Relaxed structures from a DFT study of interstitial B in GeSi3 (P-4m2)

They can include metastable forms and reference structures, such as a clean host or a free molecule. Learned potentials proposed many of the starting structures, and made any amorphous part.

A periodic cell (BGe12Si36, charge +3), relaxed in r2SCAN:
49
Lattice="-3.8855 -7.7711 -5.4926 3.8855 -7.7711 5.4926 -7.7711 3.8855 5.4926" pbc="T T T"
Si -5.916 -5.865 -2.724
Si -1.949 -11.685 -1.413
Si -5.817 -7.81 -1.392
Si -1.941 -7.782 -1.395
Si -5.805 -3.899 -1.412
Si -1.936 -3.868 -1.389
Ge -7.755 -7.769 -0.008
Ge -3.877 -7.752 -0.024
Ge -7.684 -3.889 0.046
Ge -3.87 -3.893 -0.017
Ge -0.231 -0.249 0.021
Si -3.853 -9.709 1.355
Si -0.007 -9.748 1.409
Si -0.009 -5.898 1.414
Si -7.756 -5.844 1.414
Si -3.87 -5.822 1.393
Si -7.74 -1.926 1.411
Si -3.896 -1.948 1.414
Si -0.024 -13.511 1.531
Si -0.012 -2.093 1.487
Si -5.788 -9.592 2.64
Si -1.949 -9.733 2.728
Si 1.923 -9.729 2.731
Si -5.804 -5.751 2.714
Si -1.945 -5.846 2.737
Si -9.688 -5.834 2.752
Si -9.658 -1.956 2.759
Si -1.979 -1.981 2.766
Si -5.821 -1.883 2.757
Si 1.812 -7.758 4.044
Si -5.766 -7.693 4.038
Si -1.969 -7.779 4.085
Si -1.955 -3.913 4.101
Si -5.82 -3.84 4.091
Si -5.821 0.048 4.127
Si -5.746 -11.399 4.176
Ge -7.722 -7.788 5.389
B -6.693 -10.27 5.519
Ge -3.884 -7.758 5.493
Ge -0.073 -7.768 5.517
Ge -7.758 -3.93 5.467
Ge -3.89 -3.894 5.484
Ge -0.001 -3.891 5.465
Ge -7.765 -0.088 5.489
Si -3.904 -5.8 6.919
Si -0.07 -5.786 6.926
Si -3.877 -1.948 6.876
Si -5.816 -1.94 8.198
Si -2.006 -5.758 8.31

A periodic cell (BGe12Si36, charge +1), relaxed in r2SCAN:
49
Lattice="-3.8855 -7.7711 -5.4926 3.8855 -7.7711 5.4926 -7.7711 3.8855 5.4926" pbc="T T T"
Si -1.963 -9.71 -2.728
Si -5.808 -5.84 -2.708
B -1.956 -5.806 -2.713
Si -1.947 -4.061 -1.547
Si -1.943 -11.703 -1.361
Si -5.835 -7.791 -1.394
Si -1.954 -7.627 -1.412
Si -5.759 -3.863 -1.44
Ge -3.895 -7.751 0.006
Ge -7.706 -3.853 -0.016
Ge -3.838 -3.918 -0.035
Ge -0.037 -3.924 -0.047
Si -3.859 -9.712 1.382
Si 0.008 -9.683 1.366
Si -7.762 -5.831 1.406
Si -3.892 -5.822 1.408
Si -0.012 -5.82 1.406
Si -3.896 -1.967 1.367
Si -0.045 -1.987 1.376
Si 0.105 -13.511 1.543
Si -7.878 -1.848 1.537
Si -9.695 -3.576 1.566
Si -5.807 -9.702 2.728
Si -1.921 -9.698 2.724
Si 1.94 -5.84 2.746
Si -5.824 -5.823 2.76
Si -1.954 -5.842 2.765
Si -5.838 -1.958 2.759
Si -1.968 -1.961 2.75
Si -5.806 -11.654 4.054
Si -5.825 -7.774 4.081
Si -1.948 -7.791 4.106
Si 1.899 -7.799 4.055
Si -5.816 -3.888 4.091
Si -1.943 -3.898 4.094
Si -5.826 -0.015 4.096
Ge -7.744 -7.766 5.509
Ge -3.911 -7.755 5.512
Ge -0.003 -7.775 5.502
Ge 3.853 -7.748 5.487
Ge -3.88 -3.875 5.502
Ge -0.007 -3.894 5.51
Ge -7.758 -3.846 5.474
Ge -3.89 -0.003 5.506
Si -3.87 -5.811 6.897
Si 0.032 -5.836 6.898
Si -3.883 -1.943 6.902
Si -5.821 -5.891 8.226
Si -1.918 -5.852 8.24

A periodic cell (BGe12Si36, charge -1), relaxed in r2SCAN:
49
Lattice="-3.8855 -7.7711 -5.4926 3.8855 -7.7711 5.4926 -7.7711 3.8855 5.4926" pbc="T T T"
Si -5.79 -5.831 -2.816
Si -1.93 -9.725 -2.711
Si -1.884 -11.622 -1.362
Si -5.825 -7.736 -1.429
Si -1.929 -7.747 -1.434
Si -5.862 -3.887 -1.438
Si -1.976 -3.927 -1.418
Ge -3.868 -11.622 0.012
Ge 0.007 -7.883 0.01
Ge -7.776 -7.731 -0.02
Ge -3.867 -7.715 -0.033
Ge -0.039 -4.171 0.024
Ge -3.916 -3.863 0
Ge -7.859 -3.834 -0.039
Ge 0.046 -11.666 0.085
Si 0.009 -13.74 1.223
Si -3.834 -9.644 1.365
Si -0.003 -6.014 1.443
Si -7.798 -5.783 1.377
Si -3.889 -5.8 1.405
Si -7.772 -1.918 1.393
Si -3.884 -1.902 1.384
Si 0.08 -9.731 1.491
Si -0.065 -2.416 1.693
Si -5.771 -9.57 2.677
Si -5.843 -5.765 2.742
Si -9.755 -1.964 2.681
Si -5.828 -1.891 2.743
Si -1.918 -9.683 2.756
Si -1.949 -5.833 2.775
Si -2.023 -1.973 2.827
Si 2.035 -9.624 2.938
Si -6 -11.372 4.109
Si -1.905 -7.754 4.13
Si -5.821 -7.688 4.098
Si -1.965 -3.901 4.14
Si -5.818 -3.839 4.096
Si -5.86 0.041 4.1
Si 2.099 -7.504 4.182
Ge -7.817 2.446 5.029
B -7.744 -11.057 5.138
Ge -3.869 -7.722 5.521
Ge 0.073 -7.676 5.533
Ge -3.894 -3.891 5.541
Si -3.86 -1.889 6.866
Si -3.894 -5.798 6.964
Si -0.049 -5.753 6.97
Si -5.808 -1.853 8.204
Si -2.017 -5.69 8.373

A periodic cell (BGe12Si36, charge -3), relaxed in r2SCAN:
49
Lattice="-3.8855 -7.7711 -5.4926 3.8855 -7.7711 5.4926 -7.7711 3.8855 5.4926" pbc="T T T"
Ge -3.885 -7.772 -5.429
Si -5.842 -5.862 -2.773
Si -1.956 -9.619 -2.705
B -2.548 -5.873 -2.428
Si -2.156 -7.592 -1.474
Si -2.119 -4.091 -1.53
Si -1.932 -11.615 -1.38
Si -5.878 -7.768 -1.364
Si -5.811 -3.928 -1.438
Ge -0.114 -7.689 -0.111
Ge -7.757 -3.939 -0.093
Ge -0.12 -3.881 -0.1
Ge -3.901 -11.652 0.027
Ge -3.898 -3.868 0.05
Ge 0 -11.694 0.09
Ge -3.962 -7.8 0.092
Si -7.366 -1.925 1.071
Si 0.001 -5.786 1.348
Si -0.049 -9.673 1.37
Si -7.808 -5.808 1.413
Si -3.917 -5.82 1.439
Si 0.02 -1.971 1.43
Si -3.739 -1.918 1.415
Si 0.052 -13.637 1.547
Si -3.946 -9.736 1.472
Si -5.661 -1.929 2.645
Si 1.885 -9.817 2.737
Si -1.911 -5.794 2.71
Si 1.923 -5.822 2.745
Si -5.896 -9.745 2.769
Si -1.956 -9.736 2.75
Si -5.86 -5.823 2.752
Si -1.853 -1.919 2.792
Si -8.324 -1.891 3.106
Si -1.908 -7.741 4.01
Si -5.892 -3.837 4.021
Si -5.927 -0.036 4.024
Si -5.889 -11.697 4.081
Si -5.89 -7.776 4.076
Si 1.961 -7.822 4.073
Si -1.957 -3.88 4.091
Ge -3.861 -7.719 5.368
Ge 0.014 -7.77 5.479
Ge -3.947 -3.904 5.48
Ge -3.981 0.027 5.488
Si -3.938 -5.863 6.885
Si -0.028 -5.842 6.89
Si -3.93 -1.941 6.866
Si -1.988 -5.85 8.222

A periodic cell (BGe12Si36, charge -2, atomic moments summing to 0.4 μB), relaxed in r2SCAN:
49
Lattice="-3.8855 -7.7711 -5.4926 3.8855 -7.7711 5.4926 -7.7711 3.8855 5.4926" pbc="T T T"
Si -5.792 -5.837 -2.827
Si -1.927 -9.728 -2.69
Si -1.884 -11.623 -1.362
Si -5.836 -7.736 -1.43
Si -1.929 -7.737 -1.438
Si -5.861 -3.891 -1.444
Si -1.973 -3.912 -1.43
Ge -3.866 -11.628 0.019
Ge 0.004 -7.876 0.009
Ge -7.786 -7.725 -0.018
Ge -3.869 -7.715 -0.038
Ge -0.049 -4.156 0.018
Ge -3.908 -3.861 -0.009
Ge -7.866 -3.836 -0.044
Ge 0.05 -11.666 0.084
Si 0.013 -13.749 1.206
Si -3.837 -9.643 1.362
Si -0.009 -5.996 1.436
Si -7.809 -5.778 1.381
Si -3.893 -5.798 1.405
Si -7.765 -1.923 1.392
Si -3.865 -1.903 1.372
Si 0.101 -9.731 1.477
Si -0.046 -2.425 1.724
Si -1.905 -9.689 2.741
Si -5.771 -9.579 2.682
Si -5.848 -5.765 2.746
Si -9.758 -1.962 2.671
Si -5.81 -1.887 2.735
Si -1.951 -5.832 2.78
Si -2.014 -1.981 2.836
Si 2.041 -9.606 2.949
Si -6.016 -11.388 4.116
Si -1.895 -7.763 4.123
Si -5.817 -7.693 4.092
Si -5.817 -3.832 4.093
Si -5.875 0.051 4.102
Si 2.129 -7.51 4.163
Si -1.973 -3.902 4.157
B -7.75 -11.047 5.119
Ge -7.842 2.43 5.103
Ge -3.86 -7.725 5.518
Ge 0.1 -7.684 5.51
Ge -3.902 -3.89 5.555
Si -3.871 -1.881 6.877
Si -3.9 -5.806 6.965
Si -0.064 -5.771 6.964
Si -5.829 -1.84 8.203
Si -2.031 -5.685 8.387

A periodic cell (BGe12Si36, atomic moments summing to 0.4 μB), relaxed in r2SCAN:
49
Lattice="-3.8855 -7.7711 -5.4926 3.8855 -7.7711 5.4926 -7.7711 3.8855 5.4926" pbc="T T T"
Si -5.793 -5.831 -2.803
Si -1.927 -9.705 -2.715
Si -1.903 -11.61 -1.363
Si -5.824 -7.737 -1.42
Si -1.945 -7.743 -1.411
Si -5.852 -3.89 -1.428
Si -1.984 -3.928 -1.413
Ge -3.873 -11.626 0.021
Ge 0.004 -7.855 0.011
Ge -7.769 -7.731 -0.011
Ge -3.883 -7.735 -0.004
Ge -0.034 -4.148 0.04
Ge -3.915 -3.872 0.011
Ge -7.826 -3.844 -0.006
Ge 0.038 -11.655 0.061
Si 0.003 -13.718 1.238
Si -3.849 -9.669 1.396
Si -7.786 -5.794 1.392
Si -3.887 -5.807 1.414
Si -7.768 -1.917 1.407
Si -3.883 -1.916 1.396
Si 0.047 -9.725 1.476
Si -0.006 -6.001 1.473
Si -0.041 -2.264 1.595
Si -5.805 -9.582 2.709
Si -5.836 -5.763 2.75
Si -9.751 -1.963 2.688
Si -5.826 -1.895 2.748
Si -1.927 -9.687 2.77
Si -1.954 -5.829 2.787
Si -1.997 -1.955 2.806
Si 2.012 -9.636 2.886
Si -1.912 -7.754 4.132
Si -5.818 -7.687 4.102
Si -1.948 -3.887 4.129
Si -5.82 -3.837 4.1
Si -5.846 0.031 4.106
Si -5.962 -11.408 4.159
Si 2.068 -7.534 4.208
Ge -7.796 2.382 4.809
B -7.76 -11.075 5.168
Ge -3.87 -7.733 5.523
Ge 0.048 -7.694 5.55
Ge -3.887 -3.875 5.521
Si -3.886 -5.791 6.936
Si -3.865 -1.895 6.87
Si -0.031 -5.763 6.963
Si -5.799 -1.851 8.221
Si -2 -5.707 8.347

A periodic cell (BGe12Si36, atomic moments summing to 0.3 μB), relaxed in r2SCAN:
49
Lattice="-3.8855 -7.7711 -5.4926 3.8855 -7.7711 5.4926 -7.7711 3.8855 5.4926" pbc="T T T"
Si -1.961 -9.729 -2.699
Si -5.801 -5.84 -2.715
B -1.929 -5.772 -2.7
Si -1.935 -4.065 -1.546
Si -1.92 -11.727 -1.357
Si -5.837 -7.788 -1.405
Si -1.974 -7.627 -1.424
Si -5.782 -3.871 -1.44
Ge -3.88 -11.667 0.014
Ge -7.772 -7.758 0.016
Ge -3.902 -7.749 0.002
Ge -3.84 -3.91 -0.043
Ge -7.726 -3.827 0.014
Si -3.854 -9.706 1.38
Si 0.012 -9.688 1.356
Si -7.779 -5.818 1.418
Si -3.901 -5.816 1.405
Si -0.005 -5.817 1.399
Si -3.906 -1.962 1.367
Si -0.032 -1.973 1.385
Si 0.112 -13.536 1.561
Si -9.784 -3.599 1.645
Si -7.912 -1.841 1.555
Si -5.799 -9.699 2.725
Si -1.911 -9.708 2.72
Si 1.944 -5.849 2.748
Si -1.968 -1.955 2.742
Si -5.833 -5.822 2.762
Si -1.95 -5.839 2.752
Si -5.852 -1.942 2.75
Si -5.798 -11.653 4.048
Si 1.903 -7.816 4.044
Si -5.812 -7.772 4.083
Si -1.944 -7.791 4.086
Si -5.824 -3.877 4.084
Si -1.937 -3.895 4.086
Si -5.821 -0.01 4.095
Ge -7.799 -0.032 5.449
Ge -7.725 -7.784 5.522
Ge -3.891 -7.769 5.512
Ge 0 -7.776 5.49
Ge 3.863 -7.75 5.464
Ge -3.88 -3.872 5.497
Ge -7.774 -3.847 5.468
Si -3.865 -5.817 6.888
Si 0.038 -5.843 6.891
Si -3.878 -1.937 6.898
Si -5.814 -5.91 8.217
Si -1.909 -5.848 8.234

A periodic cell (BGe12Si36, atomic moments summing to 0.3 μB), relaxed in r2SCAN:
49
Lattice="-3.8855 -7.7711 -5.4926 3.8855 -7.7711 5.4926 -7.7711 3.8855 5.4926" pbc="T T T"
Si -5.876 -5.796 -2.803
Si -2 -5.808 -2.79
Si -4.104 -9.392 -1.726
Si -2.012 -11.68 -1.486
Si -5.925 -7.776 -1.538
Si -2.049 -7.769 -1.496
Si -5.853 -3.864 -1.428
Si -2.056 -3.881 -1.421
Ge -0.074 -11.657 -0.054
Ge -0.08 -7.765 -0.073
Ge -7.829 -3.866 -0.068
Ge -3.97 -7.636 0.085
Ge -3.951 -3.681 0.089
Si -0.053 -13.602 1.342
Si -0.058 -9.71 1.331
Si -7.759 -5.847 1.269
Si -0.093 -5.843 1.349
B -4.019 -1.939 1.309
Si -0.114 -1.949 1.271
Si -3.96 -9.714 1.366
Si -7.779 -1.947 1.366
Si -3.953 -5.67 1.45
Si -5.7 -1.952 2.543
Si -2.332 -2.014 2.476
Si -9.715 -5.866 2.601
Si -5.91 -9.73 2.703
Si -1.993 -9.709 2.698
Si 1.876 -9.729 2.705
Si 1.844 -5.876 2.709
Si -5.909 -5.824 2.733
Si -1.99 -5.854 2.752
Si -5.891 -11.676 4.029
Si -5.901 -7.785 4.037
Si -2.065 -3.871 3.995
Si -5.898 -3.842 3.997
Si -5.873 -0.059 3.974
Si -1.98 -7.801 4.088
Si 1.815 -7.809 4.077
Ge -3.958 -7.788 5.446
Ge 3.809 -7.753 5.413
Ge -0.093 -3.912 5.427
Ge -7.824 -0.053 5.396
Ge -3.959 -0.052 5.426
Ge -3.982 -3.912 5.452
Ge -0.078 -7.965 5.595
Si -0.066 -5.905 6.848
Si -3.952 -5.851 6.853
Si -3.973 -1.977 6.855
Si -2.001 -5.848 8.197

A periodic cell (BGe12Si36, charge -1), relaxed in r2SCAN:
49
Lattice="-3.8855 -7.7711 -5.4926 3.8855 -7.7711 5.4926 -7.7711 3.8855 5.4926" pbc="T T T"
Ge -3.844 -7.74 -5.435
Si -5.837 -5.71 -2.779
Si -1.956 -5.635 -2.703
Si -5.885 -7.686 -1.488
Si -2.041 -7.674 -1.527
Si -1.948 -11.513 -1.424
Si -5.826 -3.761 -1.441
Si -1.775 -3.621 -1.391
Ge -3.844 -3.705 -0.063
Ge -3.904 -11.547 -0.024
Ge -3.939 -7.665 -0.048
Ge -7.787 -3.774 -0.029
Ge -0.951 -5.385 0.406
Si -0.021 -2.091 1.156
Si -7.808 -5.743 1.341
Si -3.92 -5.688 1.308
Si 0.013 -13.508 1.393
Si -3.907 -9.597 1.363
Si -0.003 -9.59 1.395
Si -7.824 -1.844 1.39
Si -3.935 -1.807 1.405
Si 0.088 -6.832 2.219
Si -9.802 -5.782 2.619
Si -1.912 -1.857 2.629
Si -5.848 -9.588 2.716
Si -1.961 -9.595 2.714
Si -5.864 -5.711 2.683
Si -2.052 -5.72 2.752
Si -5.897 -1.754 2.751
Si -5.828 -3.744 3.996
Si -1.948 -3.748 4.032
Si -5.85 -11.538 4.058
Si -1.948 -7.661 4.081
Si -5.839 -7.641 4.053
Si 2.013 -7.632 4.117
Si -6.112 0.158 4.175
Ge -7.824 -3.882 5.313
B -7.835 0.328 5.264
Ge -3.898 -3.771 5.435
Ge -3.998 0.101 5.402
Ge -7.767 -7.674 5.485
Ge -3.91 -7.669 5.492
Ge 0.011 -7.649 5.481
Si -3.899 -5.698 6.846
Si -3.894 -1.82 6.829
Si -0.033 -5.713 6.888
Si -1.986 -5.726 8.236
Si -5.822 -5.627 8.197
Si -5.729 -1.818 8.298

A periodic cell (BGe12Si36, charge -1), relaxed in r2SCAN:
49
Lattice="-3.8855 -7.7711 -5.4926 3.8855 -7.7711 5.4926 -7.7711 3.8855 5.4926" pbc="T T T"
Si -5.537 -5.81 -2.683
Si -3.023 -6.124 -1.847
Si -1.88 -3.787 -1.719
Si -1.94 -11.645 -1.458
Si -5.783 -7.797 -1.387
Si -5.769 -3.85 -1.367
Si -2.075 -8.125 -1.258
Ge -3.746 -3.886 -0.103
Ge -3.848 -11.677 0.017
Ge -7.757 -7.731 -0.028
Ge -7.756 -3.797 0.035
Ge -3.967 -7.943 0.187
Si 0.264 -13.405 1.286
Si -3.837 -5.831 1.337
Si -0.003 -5.761 1.31
Si -0.042 -1.912 1.329
Si 0.042 -9.627 1.388
Si -7.755 -5.786 1.368
Si -3.875 -1.938 1.366
Si -7.899 -1.817 1.439
Si -3.901 -9.838 1.547
B -9.624 -1.349 2.357
Si -9.743 -5.902 2.653
Si -5.79 -5.79 2.694
Si -1.907 -5.797 2.709
Si -5.864 -1.905 2.694
Si -1.943 -1.923 2.737
Si -5.855 -9.738 2.809
Si -1.886 -9.702 2.775
Si -5.764 -7.72 4.04
Si -5.835 -3.845 4.036
Si -5.802 0.022 4.043
Si -5.801 -11.684 4.104
Si -1.876 -7.724 4.055
Si 2 -7.661 4.084
Si -1.91 -3.861 4.065
Ge -3.818 -7.719 5.449
Ge -7.738 -7.623 5.395
Ge -7.801 -3.844 5.439
Ge -3.869 -3.832 5.444
Ge -7.807 0.052 5.359
Ge -7.704 -11.571 5.517
Ge 0.057 -7.744 5.489
Si -3.801 -5.765 6.837
Si 0.17 -5.837 6.919
Si -3.861 -1.905 6.872
Si -1.845 -5.805 8.196
Si -5.751 -5.649 8.191
Si -5.826 -1.904 8.191

A periodic cell (BGe12Si36, charge -2, atomic moments summing to 0.4 μB), relaxed in r2SCAN:
49
Lattice="-3.8855 -7.7711 -5.4926 3.8855 -7.7711 5.4926 -7.7711 3.8855 5.4926" pbc="T T T"
Si -5.779 -5.794 -2.787
Si -1.895 -3.853 -1.488
Si -5.768 -3.836 -1.472
Si -1.876 -11.62 -1.423
Si -1.946 -7.758 -1.41
Si -5.811 -7.725 -1.407
Ge -7.765 -4.035 -0.198
Ge -3.845 -11.611 -0.015
Ge -3.879 -7.752 0.035
Ge -3.839 -3.841 -0.027
Si 0.04 -13.576 1.334
Si -3.882 -9.693 1.428
Si -0.003 -9.65 1.412
Si -7.73 -5.862 1.377
Si -3.876 -5.775 1.395
Si 0.005 -5.784 1.404
Si -3.878 -1.889 1.351
Si 0.019 -1.916 1.369
Ge -7.722 -0.646 1.663
Si -7.731 -3.167 1.967
Si -9.68 -5.808 2.718
Si -9.713 -1.947 2.737
Si -5.789 -1.868 2.712
Si -1.925 -1.878 2.711
Si -5.787 -9.623 2.815
Si -1.952 -9.605 2.785
Si -5.8 -5.791 2.773
Si -1.935 -5.781 2.754
Si -5.862 -11.656 3.983
Si 1.923 -7.762 4.024
Si -5.819 0.052 4.037
Si -5.81 -3.806 4.056
Si -1.913 -3.813 4.054
Si -5.572 -7.666 4.206
Si -2.163 -7.669 4.186
B -3.866 -7.475 5.29
Ge -0.065 -7.732 5.433
Ge -7.664 -7.703 5.474
Ge -7.751 -3.842 5.487
Ge -3.847 -3.81 5.478
Ge -7.753 0.023 5.465
Ge -3.885 -0.021 5.489
Si -3.868 -5.882 6.623
Si 0.023 -5.801 6.862
Si -3.83 -1.916 6.906
Si -5.752 -5.804 8.127
Si -1.984 -5.818 8.121
Si -5.8 -1.907 8.223
Ge -3.886 -3.869 10.936

A periodic cell (BGe24Si72, charge +1), relaxed in r2SCAN:
97
Lattice="7.7711 0 -10.9852 3.8855 11.6566 -5.4926 7.7711 3.8855 10.9852" pbc="T T T"
Si 9.712 7.767 -12.393
Si 9.705 11.649 -12.389
Si 13.599 11.818 -12.378
Ge 7.783 3.888 -10.99
Ge 11.657 7.764 -10.995
Ge 11.64 11.679 -10.987
Si 7.777 5.833 -9.593
Si 11.654 5.832 -9.582
Si 7.776 9.711 -9.59
Si 11.672 9.712 -9.603
Si 15.557 13.613 -9.582
Si 7.863 2.026 -9.462
Si 9.72 9.691 -8.256
Si 5.846 1.944 -8.213
B 9.709 1.976 -8.212
Si 5.834 5.819 -8.248
Si 9.713 5.765 -8.245
Si 5.834 9.701 -8.248
Si 13.6 9.712 -8.247
Si 13.607 13.595 -8.247
Si 9.719 3.711 -7.026
Si 5.825 3.89 -6.885
Si 9.721 7.733 -6.91
Si 5.829 7.761 -6.904
Si 13.608 7.765 -6.909
Si 5.828 11.655 -6.92
Si 9.792 11.66 -6.937
Si 13.615 11.654 -6.905
Ge 7.808 3.859 -5.548
Ge 11.628 3.857 -5.543
Ge 7.775 7.753 -5.509
Ge 11.661 7.768 -5.513
Ge 11.689 11.647 -5.486
Ge 7.833 11.671 -5.522
Ge 15.551 11.653 -5.5
Si 3.884 1.941 -4.1
Si 7.775 1.96 -4.095
Si 3.89 5.827 -4.09
Si 7.785 5.799 -4.119
Si 11.628 5.812 -4.138
Si 3.861 9.701 -4.09
Si 7.799 9.693 -4.096
Si 11.67 9.697 -4.092
Si 15.548 9.711 -4.097
Si 11.629 13.599 -4.104
Si 15.522 13.591 -4.097
Si 5.837 11.975 -3.912
Si 5.832 1.954 -2.763
Si 5.836 5.814 -2.757
Si 9.712 5.818 -2.761
Si 13.577 5.83 -2.793
Si 13.575 13.598 -2.754
Si 5.832 9.742 -2.728
Si 9.733 9.705 -2.745
Si 13.614 9.698 -2.744
Si 17.462 13.594 -2.748
Si 1.938 3.886 -1.418
Si 5.822 3.873 -1.392
Si 9.704 3.88 -1.413
Si 13.533 3.91 -1.443
Si 13.594 7.744 -1.407
Si 5.841 7.754 -1.39
Si 9.722 7.758 -1.414
Si 9.725 11.65 -1.403
Si 13.598 11.652 -1.417
Ge 3.86 3.897 0
Ge 7.769 3.889 -0.003
Ge 11.633 3.881 0.002
Ge 15.487 3.91 -0.018
Ge 7.787 7.762 -0.003
Ge 11.659 7.768 -0.002
Ge 7.788 11.68 -0.004
Ge 11.667 11.653 -0.001
Ge 15.538 11.658 -0.011
Ge 15.535 15.539 -0.004
Si 7.787 5.826 1.405
Si 11.687 5.826 1.394
Si 7.758 9.714 1.382
Si 11.66 9.711 1.399
Si 11.662 13.6 1.397
Si 3.8 2.026 1.516
Si 5.836 5.821 2.738
Si 9.739 5.828 2.742
Si 9.709 9.724 2.726
Si 9.728 13.602 2.746
Si 5.815 1.943 2.77
Si 5.833 3.888 4.096
Si 9.714 3.884 4.08
Si 9.71 7.778 4.072
Si 9.717 11.659 4.082
Ge 7.779 3.884 5.488
Ge 7.775 7.772 5.485
Ge 11.645 7.775 5.489
Ge 11.66 11.649 5.483
Si 7.77 5.825 6.883
Si 9.712 5.833 8.226
Si 9.717 9.717 8.231

A periodic cell (BGe24Si72, charge -1), relaxed in r2SCAN:
97
Lattice="7.7711 0 -10.9852 3.8855 11.6566 -5.4926 7.7711 3.8855 10.9852" pbc="T T T"
Si 9.704 5.816 -13.717
Si 9.674 9.662 -13.677
Si 9.716 11.647 -12.409
Si 13.607 11.662 -12.396
Si 9.677 7.746 -12.343
Ge 7.762 3.888 -10.971
Ge 11.653 7.765 -10.981
Ge 7.779 11.589 -10.984
Ge 11.658 11.654 -10.999
Ge 7.742 7.765 -10.931
Si 7.773 1.816 -9.787
Si 7.765 5.818 -9.574
Si 11.657 5.82 -9.583
Si 11.647 9.717 -9.587
Si 7.712 9.706 -9.519
Si 15.602 13.618 -9.523
Si 5.884 1.898 -8.318
Si 9.664 1.906 -8.312
Si 9.693 9.712 -8.252
Si 13.596 9.728 -8.253
Si 5.835 5.817 -8.238
Si 9.711 5.815 -8.239
Si 5.748 9.786 -8.108
Si 5.859 3.842 -6.951
Si 9.698 3.843 -6.929
Si 5.797 7.746 -6.87
Si 9.691 7.774 -6.915
Si 13.594 7.786 -6.918
Si 9.654 11.648 -6.899
Si 13.59 11.666 -6.898
Ge 7.771 3.868 -5.505
Ge 11.645 3.863 -5.505
Ge 7.758 7.758 -5.491
Ge 11.635 7.802 -5.53
Ge 7.668 11.693 -5.519
Ge 11.623 11.664 -5.508
Ge 15.545 11.655 -5.497
Ge 3.885 7.472 -5.413
Si 11.621 5.854 -4.158
Si 3.92 1.881 -4.13
Si 7.784 1.933 -4.089
Si 7.774 5.808 -4.095
Si 7.753 9.728 -4.116
Si 11.646 9.728 -4.098
Si 15.536 9.719 -4.087
Si 11.671 13.593 -4.085
Si 15.57 13.622 -4.119
Si 3.896 5.592 -4.034
Si 3.893 9.266 -3.809
Si 13.568 5.943 -2.852
Si 5.836 1.928 -2.752
Si 9.734 1.952 -2.75
Si 9.721 5.832 -2.758
Si 9.698 9.727 -2.757
Si 13.625 13.614 -2.76
Si 5.849 5.781 -2.728
Si 5.883 9.664 -2.682
Si 13.589 9.753 -2.748
Si 1.779 0.242 -1.391
Si 1.928 3.898 -1.399
Si 5.863 3.857 -1.385
Si 9.78 3.893 -1.403
Si 13.763 4.157 -1.4
Si 5.851 7.725 -1.372
Si 9.715 7.776 -1.412
Si 13.606 7.816 -1.422
Si 9.716 11.669 -1.404
Si 13.605 11.685 -1.397
B 15.546 4.499 -0.4
Ge 3.893 3.879 -0.006
Ge 7.821 3.874 0.004
Ge 11.768 3.931 -0.03
Ge 7.79 7.745 0.022
Ge 11.664 7.783 -0.011
Ge 7.783 11.683 0.016
Ge 11.658 11.685 0.008
Si 3.886 1.942 1.411
Si 7.789 5.808 1.419
Si 11.663 5.837 1.404
Si 7.773 9.715 1.393
Si 11.665 9.725 1.396
Si 11.659 13.617 1.436
Si 5.835 1.955 2.745
Si 5.831 5.826 2.745
Si 9.716 9.724 2.734
Si 9.726 5.824 2.752
Si 9.803 13.688 2.883
Si 5.834 3.889 4.098
Si 9.727 3.885 4.091
Si 9.728 7.776 4.069
Si 9.739 11.644 4.114
Ge 11.637 14.137 5.031
Ge 11.691 7.648 5.437
Ge 7.781 3.889 5.496
Ge 7.776 7.803 5.454
Si 7.774 5.871 6.846
Si 9.742 5.917 8.148
